Relaxed crystal structures

NaInS2 (I41/amd), relaxed in r2SCAN+rVV10:
{"group": "I4_1/amd", "origin": 1, "cell": {"a": 5.514, "c": 10.846}, "sites": [["In", "4a", 0, 0, 0], ["Na", "4b", 0, 0, 0.5], ["S", "8e", 0, 0, 0.2301]]}

NaInS2 (Cm), relaxed in r2SCAN+rVV10:
{"group": "Cm", "cell": {"a": 13.121, "b": 3.802, "c": 16.93, "beta": 102.46}, "sites": [["In", "2a", 0, 0, 0], ["In", "2a", 0.3008, 0, 0.1156], ["Na", "2a", 0.6117, 0, 0.2076], ["Na", "2a", 0.9148, 0, 0.3078], ["In", "2a", 0.2067, 0, 0.4058], ["Na", "2a", 0.5093, 0, 0.5044], ["In", "2a", 0.8066, 0, 0.6026], ["Na", "2a", 0.1054, 0, 0.7031], ["In", "2a", 0.4023, 0, 0.8008], ["Na", "2a", 0.7031, 0, 0.8998], ["S", "2a", 0.6536, 0, 0.05], ["S", "2a", 0.9409, 0, 0.1359], ["S", "2a", 0.2648, 0, 0.2522], ["S", "2a", 0.5769, 0, 0.3604], ["S", "2a", 0.8465, 0, 0.4573], ["S", "2a", 0.1717, 0, 0.5571], ["S", "2a", 0.4451, 0, 0.6572], ["S", "2a", 0.7672, 0, 0.753], ["S", "2a", 0.0401, 0, 0.8564], ["S", "2a", 0.3645, 0, 0.9523]]}

NaInS2 (P2/m), relaxed in r2SCAN+rVV10:
{"group": "P2/m", "cell": {"a": 6.875, "b": 3.822, "c": 15.661, "beta": 96.13}, "sites": [["In", "2n", 0.2116, 0.5, 0.0969], ["In", "2m", 0.0999, 0, 0.299], ["In", "1f", 0, 0.5, 0.5], ["Na", "2m", 0.6968, 0, 0.1015], ["Na", "2n", 0.6028, 0.5, 0.2985], ["Na", "1g", 0.5, 0, 0.5], ["S", "1a", 0, 0, 0], ["S", "1e", 0.5, 0.5, 0], ["S", "2m", 0.3729, 0, 0.1939], ["S", "2m", 0.825, 0, 0.4033], ["S", "2n", 0.9328, 0.5, 0.202], ["S", "2n", 0.2761, 0.5, 0.3959]]}

NaInS2 (P2), relaxed in r2SCAN:
{"group": "P2", "cell": {"a": 6.922, "b": 3.85, "c": 15.753, "beta": 95.94}, "sites": [["Na", "1a", 0, 0, 0], ["Na", "2e", 0.1045, 0.4974, 0.7992], ["Na", "2e", 0.1984, 0.0155, 0.6008], ["In", "1c", 0.5, 0.4999, 0], ["In", "2e", 0.2843, 0.4851, 0.4017], ["In", "2e", 0.4005, 0.0027, 0.2006], ["S", "1b", 0, 0.5222, 0.5], ["S", "1d", 0.5, 0.0652, 0.5], ["S", "2e", 0.1276, 0.9876, 0.3064], ["S", "2e", 0.2252, 0.4994, 0.1044], ["S", "2e", 0.3267, 0.0006, 0.9041], ["S", "2e", 0.4354, 0.509, 0.7034]]}

NaInS2 (P2), relaxed in r2SCAN+rVV10:
{"group": "P2", "cell": {"a": 6.875, "b": 3.825, "c": 15.663, "beta": 96.13}, "sites": [["Na", "1a", 0, 0, 0], ["Na", "2e", 0.1033, 0.4984, 0.7986], ["Na", "2e", 0.1972, 0.0069, 0.6014], ["In", "1c", 0.5, 0.4998, 0], ["In", "2e", 0.2876, 0.4931, 0.4028], ["In", "2e", 0.3998, 0.0012, 0.2009], ["S", "1b", 0, 0.5098, 0.5], ["S", "1d", 0.5, 0.026, 0.5], ["S", "2e", 0.1265, 0.9942, 0.306], ["S", "2e", 0.2237, 0.4998, 0.104], ["S", "2e", 0.3252, 0.0001, 0.9033], ["S", "2e", 0.4333, 0.504, 0.7022]]}
